Relaxed point defects in ZnGa2O4 (Fd-3m)

Each is one defect in a periodic cell, named by the atoms that it adds and removes. Nearby atoms may have rearranged, and its site needn't be the most stable one. Unless it was free, the lattice is the bulk crystal's, which may come from another functional.

Zn in place of one O atom (Ga24O47Zn13, charge -3, atomic moments summing to 0.8 μB), loosely relaxed in r2SCAN:
84
Lattice="-8.3283 -4.1641 4.1641 -4.1641 4.1641 8.3283 -4.1641 8.3283 -4.1641" pbc="T T T"
Ga -6.304 8.284 -2.066
Ga -4.172 6.23 -2.042
O -6.171 6.312 -1.981
O -10.293 3.991 -0.189
O -4.281 6.327 -0.058
O -6.17 8.21 -0.09
Ga -2.118 2.082 -0.023
Ga -8.33 4.185 0.014
O -8.16 6.129 -0.004
Ga -6.236 6.234 -0.018
O -4.077 1.964 0.08
O -6.305 4.257 0.066
Zn -11.73 4.902 0.802
Zn -7.206 9.439 0.986
Zn -7.288 1.048 1.079
O -4.093 0.07 1.987
O -10.501 2.008 2.003
O -2.199 1.958 1.97
O -8.139 4.174 1.953
Ga -6.212 4.172 2.038
O -6.305 6.151 1.982
Zn -10.532 6.254 1.955
Ga -10.388 0.022 2.111
Ga -4.16 2.07 2.074
O -6.106 2.216 2.105
Ga -10.216 8.459 2.106
O -8.438 -0.094 2.159
O -12.713 3.971 2.204
O -4.23 4.074 2.165
Ga -8.24 6.37 2.163
O -8.155 8.429 2.302
Zn -9.409 3.245 3.087
Zn -5.259 -1.081 3.2
Zn -5.222 7.289 3.155
O -8.529 -2.004 3.965
O -6.404 0.239 3.991
O -4.259 2.18 4.044
O -6.13 4.073 4.046
O -10.334 -0.089 4.062
Ga -6.301 2.126 4.092
Ga -4.151 4.142 4.149
Ga -8.309 -0.014 4.18
O -8.27 2.055 4.235
Ga -12.492 4.176 4.169
Ga -10.304 6.247 4.213
O -8.216 6.438 4.211
O -10.187 8.388 4.208
Ga -8.265 8.373 4.23
O -6.268 8.463 4.318
O -8.192 10.387 4.31
O -10.567 4.074 4.395
O -12.55 6.106 4.353
Zn -11.42 1.063 5.201
Zn -7.26 5.151 5.245
Zn -11.469 9.375 5.221
O -8.425 0.189 6.095
O -6.353 2.04 6.109
O -4.076 4.232 6.135
Ga -8.376 2.087 6.211
O -12.427 4.256 6.211
O -10.498 6.128 6.169
Ga -14.551 8.296 6.21
O -8.195 8.453 6.219
Ga -10.457 4.136 6.297
Ga -12.496 6.238 6.266
O -6.178 6.347 6.325
O -12.569 8.222 6.337
O -10.365 2.175 6.409
O -8.442 4.053 6.365
O -14.46 6.339 6.352
Zn -9.294 -1.093 7.235
Zn -5.2 3.089 7.29
Zn -9.358 7.282 7.268
O -8.435 2.169 8.235
O -12.545 6.343 8.234
Ga -10.406 2.053 8.347
O -10.324 4.06 8.269
Ga -8.341 4.137 8.337
Ga -14.537 6.238 8.338
O -10.499 0.062 8.412
O -12.407 1.963 8.424
O -6.359 4.23 8.414
O -10.519 1.958 10.305
Ga -12.522 2.077 10.378
